Relaxed crystal structures

LuNiGaGe2 (Cmmm), relaxed in r2SCAN:
{"group": "Cmmm", "cell": {"a": 3.98, "b": 21.828, "c": 4.011}, "sites": [["Lu", "4i", 0, 0.1681, 0], ["Ni", "4j", 0, 0.3862, 0.5], ["Ga", "4i", 0, 0.4444, 0], ["Ge", "4j", 0, 0.0581, 0.5], ["Ge", "4j", 0, 0.2836, 0.5]]}

Ni3Ga3Ge4 (Im-3m), relaxed in r2SCAN:
{"group": "Im-3m", "cell": {"a": 8.41}, "sites": [["Ni", "12e", 0.3415, 0, 0], ["Ga", "12d", 0.25, 0, 0.5], ["Ge", "16f", 0.1649, 0.1649, 0.1649]]}

Ni3Ga4 (Ia-3d), relaxed in r2SCAN:
{"group": "Ia-3d", "cell": {"a": 11.339}, "sites": [["Ni", "48g", 0.125, 0.3674, 0.8826], ["Ga", "16a", 0, 0, 0], ["Ga", "48f", 0.0119, 0, 0.25]]}

Ni6Ge6H (Cm), no spin, relaxed in r2SCAN:
{"group": "Cm", "cell": {"a": 8.769, "b": 4.988, "c": 7.717, "beta": 91.2}, "sites": [["Ni", "2a", 0, 0, 0], ["Ni", "2a", 0.0055, 0, 0.4859], ["Ni", "4b", 0.2486, 0.2506, 0.9879], ["Ni", "4b", 0.2552, 0.2502, 0.4918], ["Ge", "2a", 0.1683, 0, 0.242], ["Ge", "2a", 0.1711, 0, 0.7391], ["Ge", "2a", 0.484, 0, 0.0863], ["Ge", "2a", 0.505, 0, 0.4258], ["Ge", "2a", 0.8325, 0, 0.2423], ["Ge", "2a", 0.8508, 0, 0.7384], ["H", "2a", 0.649, 0, 0.9108]]}

NiGe (P6/mmm), no spin, relaxed in r2SCAN:
{"group": "P6/mmm", "cell": {"a": 4.992, "c": 7.675}, "sites": [["Ni", "6i", 0.5, 0, 0.249], ["Ge", "2e", 0, 0, 0.1723], ["Ge", "2c", "1/3", "2/3", 0], ["Ge", "2d", "1/3", "2/3", 0.5]]}
